Computed properties of Hf3TaC2N2 (R-3m)

Hf3TaC2N2 was built from Zr3TaC2N2 (R-3m; itself a constructed crystal) by replacing Zr by Hf.

Structure relaxed by r2SCAN in the program VASP. Relaxed separately: the machine-learned potential PET-OMat-S.

Computing times, on virtual CPUs of a shared AMD EPYC server
Method | k-points | One run
r2SCAN (VASP) | 14×14×14 | 3.6 min on 8 CPUs
SCAN (VASP) | 14×14×14 | 9.9 min on 4 CPUs
PET-OMat-S | n/a | under 1 s on 1 CPU
One run is the wall time to compute the 8-atom cell from scratch, at fixed geometry with those k-points, plus any analysis of its bands, orbitals and charges, which differs between methods.

The formation energy's elemental references include diamond-cubic C. The density of states is a broadened average over interpolated bands, and can be 20% or more from the value at the Fermi level itself.

data_Hf3TaC2N2
_symmetry_space_group_name_H-M 'R-3m'
_symmetry_Int_Tables_number 166
_cell_length_a 3.206
_cell_length_b 3.206
_cell_length_c 31.359
_cell_angle_alpha 90
_cell_angle_beta 90
_cell_angle_gamma 120
loop_
_atom_site_label
_atom_site_fract_x
_atom_site_fract_y
_atom_site_fract_z
C1 0 0 0.1257
N1 0 0 0.3742
Hf1 0 0 0
Hf2 0 0 0.2483
Ta1 0 0 0.5

Method | Formation energy (eV/atom) | Volume per atom (Å³) | Bulk modulus (GPa) | Density of states at E_F (states/eV per atom)
r2SCAN | −1.521 | 11.63 | n/a | 0.27
PET-OMat-S | −1.361 | 11.76 | 262 | n/a

It has no band gap in r2SCAN, and the states at the Fermi level are mainly Hf d and Ta d.

At 0 K, PET-OMat-S finds no imaginary vibration in a supercell of 32 atoms.